Relaxed structures: Fm-3m Co2MnGe(100) on P4/nmm PbClF(001)

1 cell of Co2MnGe(100) on 1 of PbClF(001), with [01-1] along [100]; the film is strained by +2.0% and +2.0% in the plane and −2.2% along its normal. The learned potential PET-MAD placed the film on the substrate, for up to three pairs of terminations. DFT then relaxed up to 6 Å on each side of the interface, with the rest of the substrate held and the rest of the film rigid, and the same atoms of each slab alone.

The interface (6 Cl, 10 Co, 6 F, 5 Ge, 5 Mn and 6 Pb atoms), relaxed in r2SCAN+rVV10:
38
Lattice="4.0876 0 0 0 4.0876 0 0 0 48" pbc="T T F"
Cl 2.05 0.005 6.87
Pb 4.081 2.035 7.956
F 2.046 2.047 9.449
F 0.001 0.006 9.452
Pb 2.044 0.002 10.934
Cl 0 2.044 12.001
Cl 2.044 0 14.142
Pb 0 2.044 15.188
F 0 0 16.669
F 2.044 2.044 16.669
Pb 2.044 0 18.15
Cl 0 2.044 19.195
Cl 2.044 0 21.336
Pb 0.001 2.045 22.371
F 4.082 0.004 23.849
F 2.046 2.038 23.847
Pb 2.04 4.083 25.336
Cl 4.085 2.04 26.27
Mn 0 2.042 28.714
Ge 2.044 4.087 28.892
Co 2.044 2.043 30.188
Co 0 4.086 30.188
Ge 0 2.042 31.595
Mn 2.044 4.087 31.613
Co 2.044 2.043 33.002
Co 0 4.086 33.002
Mn 0 2.042 34.384
Ge 2.044 4.086 34.384
Co 2.044 2.042 35.771
Co 0 4.086 35.771
Ge 0 2.042 37.157
Mn 2.044 4.086 37.157
Co 2.044 2.042 38.544
Co 0 4.086 38.544
Mn 0 2.042 39.931
Ge 2.044 4.086 39.931
Co 2.044 2.042 41.317
Co 0 4.086 41.317

The strained slab of Fm-3m Co2MnGe(100) alone (10 Co, 5 Ge and 5 Mn atoms), relaxed in r2SCAN+rVV10:
20
Lattice="4.0876 0 0 0 4.0876 0 0 0 25.6" pbc="T T F"
Mn 0.001 2.039 6.453
Ge 2.046 4.085 6.615
Co 2.045 2.041 7.896
Co 0.002 4.084 7.896
Ge 0.001 2.04 9.326
Mn 2.046 4.085 9.329
Co 2.045 2.041 10.719
Co 0.002 4.084 10.718
Mn 0.002 2.041 12.107
Ge 2.045 4.085 12.107
Co 2.045 2.041 13.493
Co 0.002 4.085 13.493
Ge 0.002 2.041 14.88
Mn 2.045 4.085 14.88
Co 2.045 2.041 16.267
Co 0.002 4.085 16.267
Mn 0.002 2.041 17.653
Ge 2.045 4.085 17.653
Co 2.045 2.041 19.04
Co 0.002 4.085 19.04

The interface (6 Cl, 10 Co, 6 F, 5 Ge, 5 Mn and 6 Pb atoms), relaxed in r2SCAN+rVV10:
38
Lattice="4.0876 0 0 0 4.0876 0 0 0 48" pbc="T T F"
Cl 2.05 0.005 7.11
Pb 4.081 2.035 8.196
F 0.001 0.006 9.692
F 2.046 2.047 9.689
Pb 2.044 0.002 11.174
Cl 0 2.044 12.241
Cl 2.044 0 14.382
Pb 0 2.044 15.428
F 0 0 16.909
F 2.044 2.044 16.909
Pb 2.044 0 18.39
Cl 0 2.044 19.435
Cl 2.044 0 21.576
Pb 0.003 2.04 22.615
F 2.055 2.026 24.11
F 0.012 4.079 24.102
Pb 2.053 4.072 25.562
Cl 0.044 2.01 26.664
Co 2.919 0.847 28.471
Co 1.249 3.111 28.512
Ge 1.048 0.967 29.948
Mn 3.19 2.947 29.93
Co 3.137 0.922 31.319
Co 1.118 2.978 31.322
Mn 1.102 0.93 32.717
Ge 3.151 2.973 32.725
Co 3.146 0.93 34.117
Co 1.102 2.974 34.117
Ge 1.102 0.93 35.504
Mn 3.146 2.974 35.504
Co 3.146 0.93 36.891
Co 1.102 2.974 36.891
Mn 1.102 0.93 38.277
Ge 3.146 2.974 38.277
Co 3.146 0.93 39.664
Co 1.102 2.974 39.664
Ge 1.102 0.93 41.05
Mn 3.146 2.974 41.05

The strained slab of Fm-3m Co2MnGe(100) alone (10 Co, 5 Ge and 5 Mn atoms), relaxed in r2SCAN+rVV10:
20
Lattice="4.0876 0 0 0 4.0876 0 0 0 25.6" pbc="T T F"
Co 3.136 0.957 6.426
Co 1.093 3.001 6.426
Ge 1.092 0.957 7.92
Mn 3.136 3.001 7.94
Co 3.136 0.957 9.325
Co 1.092 3.001 9.325
Mn 1.092 0.957 10.712
Ge 3.136 3.001 10.713
Co 3.136 0.957 12.107
Co 1.092 3.001 12.107
Ge 1.092 0.957 13.493
Mn 3.136 3.001 13.493
Co 3.136 0.957 14.88
Co 1.092 3.001 14.88
Mn 1.092 0.957 16.267
Ge 3.136 3.001 16.267
Co 3.136 0.957 17.653
Co 1.092 3.001 17.653
Ge 1.092 0.957 19.04
Mn 3.136 3.001 19.04
